Relaxed structures from a DFT study of the aqueous equilibrium [Ru(H2O)6]³⁺ + C4H13N3 ⇌ [Ru(C4H13N3)(H2O)3]³⁺ + 3 H2O; ligand, in any protonation state: diethylenetriamine

They can include metastable forms and fragments. Learned potentials proposed many of the starting structures.

A dissolved species (4 C, 19 H, 3 N, 3 O and 1 Ru atoms, charge +3, doublet), relaxed in B3LYP-D4 in a continuum of water:
30
pbc="F F F"
Ru 0.853 -0.357 0.196
N -0.643 -0.845 1.539
C -1.853 0.011 1.364
C -1.396 1.384 0.91
N -0.391 1.253 -0.193
C -0.925 1.139 -1.588
C -1.244 -0.309 -1.907
N -0.087 -1.144 -1.469
H -0.262 -0.729 2.485
H -0.902 -1.836 1.468
H -2.505 -0.469 0.625
H -2.406 0.08 2.311
H -0.886 1.904 1.734
H -2.242 2 0.575
H 0.182 2.103 -0.169
H -0.133 1.508 -2.254
H -1.81 1.781 -1.704
H -1.416 -0.44 -2.984
H -2.136 -0.659 -1.376
H -0.395 -2.109 -1.3
H 0.609 -1.206 -2.221
O 2.025 -2.075 0.576
O 2.393 0.257 -1.114
O 1.852 0.552 1.817
H 1.83 -2.601 1.371
H 2.201 0.971 -1.747
H 2.805 0.711 1.707
H 2.16 -2.705 -0.152
H 3.248 0.471 -0.702
H 1.473 1.361 2.203

A dissolved species (4 C, 21 H, 3 N, 4 O and 1 Ru atoms, charge +3, doublet), relaxed in B3LYP-D4 in a continuum of water:
33
pbc="F F F"
Ru -0.96 -0.549 0.253
N -0.704 -1.639 -1.495
C 0.746 -1.8 -1.791
C 1.452 -0.518 -1.398
N 1.095 -0.224 0.021
C 1.787 0.965 0.6
C 1.507 2.32 -0.028
N 0.18 2.891 0.337
H -1.153 -2.56 -1.444
H -1.165 -1.154 -2.274
H 0.904 -2.029 -2.854
H 1.12 -2.643 -1.192
H 1.111 0.318 -2.024
H 2.544 -0.613 -1.499
H 1.462 -1.008 0.575
H 1.557 0.986 1.674
H 2.869 0.786 0.498
H 1.563 2.296 -1.123
H 2.274 3.017 0.334
H -0.595 2.298 -0.071
H 0.051 2.931 1.356
O -1.165 0.649 2.043
O -3.011 -1.062 0.479
O -1.446 1.035 -0.746
O -0.447 -2.202 1.463
H -0.947 -2.317 2.289
H -3.307 -1.88 0.045
H -1.199 1.014 -1.685
H -0.501 0.467 2.729
H 0.085 3.848 -0.024
H -0.34 -3.085 1.071
H -3.339 -1.107 1.393
H -2.026 0.568 2.487

A dissolved species (4 C, 21 H, 3 N, 4 O and 1 Ru atoms, charge +3, doublet), relaxed in B3LYP-D4 in a continuum of water:
33
pbc="F F F"
Ru -0.961 -0.603 0.292
N -0.687 -1.686 -1.46
C 0.765 -1.832 -1.749
C 1.45 -0.536 -1.37
N 1.087 -0.226 0.045
C 1.767 0.984 0.595
C 1.47 2.321 -0.064
N 0.14 2.887 0.296
H -1.129 -2.61 -1.414
H -1.147 -1.202 -2.24
H 0.93 -2.071 -2.809
H 1.148 -2.663 -1.14
H 1.096 0.286 -2.007
H 2.543 -0.613 -1.468
H 1.47 -0.994 0.611
H 1.548 1.028 1.67
H 2.85 0.816 0.489
H 1.518 2.27 -1.158
H 2.232 3.034 0.275
H -0.633 2.263 -0.07
H 0.029 2.979 1.313
O -1.292 0.488 2.127
O -2.988 -1.178 0.532
O -1.49 0.978 -0.689
O -0.388 -2.246 1.491
H -0.313 -3.133 1.102
H -3.264 -2.015 0.122
H -1.298 0.949 -1.641
H -1.82 1.296 2.01
H 0.021 3.823 -0.111
H -0.843 -2.347 2.344
H -3.307 -1.205 1.451
H -0.503 0.76 2.623

A dissolved species (4 C, 19 H, 3 N, 3 O and 1 Ru atoms, charge +3, doublet), relaxed in B3LYP-D4 in a continuum of water:
30
pbc="F F F"
Ru 0.33 0.016 0.838
N -0.715 -1.717 0.407
C -1.59 -1.571 -0.796
C -2.004 -0.116 -0.907
N -0.776 0.725 -0.779
C 0.04 0.759 -2.04
C 1.512 0.84 -1.695
N 1.781 -0.163 -0.627
H -0.078 -2.513 0.282
H -1.281 -1.942 1.233
H -1.009 -1.889 -1.671
H -2.466 -2.227 -0.708
H -2.506 0.087 -1.864
H -2.684 0.164 -0.09
H -1.065 1.685 -0.559
H -0.161 -0.164 -2.598
H -0.277 1.609 -2.659
H 2.135 0.639 -2.579
H 1.78 1.829 -1.3
H 2.72 -0.02 -0.238
H 1.782 -1.11 -1.027
O 1.484 -0.827 2.403
O 1.238 1.846 1.352
O -1.138 0.345 2.327
H -0.838 0.847 3.105
H 1.092 2.628 0.792
H 2.43 -0.975 2.234
H 1.147 -1.636 2.823
H -1.998 0.718 2.069
H 1.114 2.134 2.273

A dissolved species with 12 outer waters (4 C, 43 H, 3 N, 15 O and 1 Ru atoms, charge +3, doublet), relaxed in B3LYP-D4 in a continuum of water:
66
pbc="F F F"
Ru -0.471 0.515 0.06
N -1.916 0.635 1.553
C -2.952 1.661 1.253
C -2.303 2.772 0.449
N -1.481 2.19 -0.651
C -2.216 1.846 -1.906
C -2.747 0.425 -1.833
N -1.65 -0.454 -1.351
H -1.434 0.883 2.422
H -2.365 -0.278 1.731
H -3.762 1.179 0.693
H -3.378 2.055 2.186
H -1.617 3.349 1.086
H -3.055 3.46 0.036
H -0.762 2.895 -0.891
H -1.495 1.933 -2.729
H -3.028 2.567 -2.078
H -3.098 0.093 -2.821
H -3.587 0.338 -1.133
H -2.028 -1.348 -0.997
H -1.05 -0.708 -2.14
O 0.345 -1.237 0.81
O 1.027 0.495 -1.438
O 0.688 1.646 1.428
H 0.063 -1.536 1.722
H 0.958 1.179 -2.172
H 1.507 2.081 1.072
H 0.369 -2.046 0.21
H 1.972 0.525 -1.122
H 0.929 1.156 2.265
O 2.778 2.9 0.315
H 3.256 2.113 -0.044
H 3.403 3.37 0.886
O -0.478 -1.927 3.231
H -1.425 -2.069 2.968
H -0.156 -2.778 3.564
O 0.497 -3.345 -0.73
H 0.751 -2.919 -1.589
H 1.323 -3.755 -0.386
O 0.751 4.04 -1.188
H 0.776 5.009 -1.203
H 1.519 3.752 -0.643
O 3.579 0.503 -0.628
H 4.238 0.285 -1.304
H 3.566 -0.255 0.021
O -2.236 -3.197 -0.322
H -1.292 -3.437 -0.454
H -2.754 -3.897 -0.746
O 1.136 -1.897 -2.932
H 1.191 -1.035 -2.464
H 2.018 -2.044 -3.305
O 1.117 0.33 3.698
H 0.538 -0.461 3.632
H 2.016 -0.024 3.772
O 0.918 2.355 -3.3
H 1.766 2.437 -3.763
H 0.892 3.111 -2.662
O 3.154 -1.421 1.181
H 2.189 -1.252 1.162
H 3.225 -2.349 0.868
O -2.898 -2.09 2.074
H -3.717 -2.453 2.442
H -2.729 -2.578 1.229
O 2.984 -4.108 0.287
H 3.613 -4.424 -0.381
H 3.03 -4.763 1.001

A dissolved species with 12 outer waters (4 C, 45 H, 3 N, 16 O and 1 Ru atoms, charge +3, doublet), relaxed in B3LYP-D4 in a continuum of water:
69
pbc="F F F"
Ru 1.004 0.449 -0.156
N 1.522 -0.537 -1.918
C 2.951 -0.28 -2.236
C 3.288 1.143 -1.831
N 2.903 1.313 -0.4
C 3.284 2.625 0.192
C 2.739 3.878 -0.471
N 1.283 4.087 -0.242
H 1.358 -1.546 -1.86
H 0.924 -0.193 -2.681
H 3.148 -0.437 -3.306
H 3.561 -0.993 -1.664
H 2.719 1.86 -2.439
H 4.362 1.349 -1.959
H 3.494 0.647 0.127
H 3 2.6 1.253
H 4.382 2.699 0.144
H 2.903 3.881 -1.555
H 3.269 4.74 -0.046
H 0.72 3.295 -0.675
H 1.06 4.121 0.76
O 0.526 1.545 1.652
O -0.811 -0.576 -0.003
O 0.108 1.882 -1.15
O 1.851 -1.075 1.024
H 1.754 -2 0.636
H -0.83 -1.492 -0.401
H -0.019 1.69 -2.102
H -0.361 1.96 1.546
H 0.974 4.975 -0.655
H 1.441 -1.075 1.928
H -1.2 -0.686 0.912
H 0.464 0.92 2.411
O -3.17 -3.093 0.831
H -3.721 -3.867 1.092
H -3.783 -2.415 0.448
O -4.612 -0.978 -0.15
H -4.064 -0.654 -0.896
H -4.432 -0.316 0.554
O -0.577 0.742 -3.648
H -1.435 0.548 -3.205
H -0.799 1.193 -4.475
O -1.067 -3.085 -0.827
H -1.873 -3.234 -0.259
H -1.342 -3.249 -1.742
O 1.554 -3.401 -0.137
H 1.731 -4.196 0.388
H 0.594 -3.433 -0.365
O -3.729 0.907 1.749
H -3.104 1.543 1.321
H -4.271 1.431 2.357
O -2.712 0.263 -1.897
H -2.05 0.092 -1.191
H -3.012 1.171 -1.733
O -1.99 -1.115 2.337
H -2.422 -1.926 1.977
H -2.676 -0.406 2.299
O 4.59 -0.502 1.285
H 5.127 -1.103 0.747
H 3.707 -0.923 1.326
O -1.823 2.545 0.63
H -1.979 3.501 0.625
H -1.287 2.351 -0.182
O 0.481 -0.638 3.284
H 0.667 -0.81 4.219
H -0.452 -0.917 3.111
O -4.712 -5.272 1.561
H -4.376 -6.113 1.212
H -4.754 -5.408 2.521
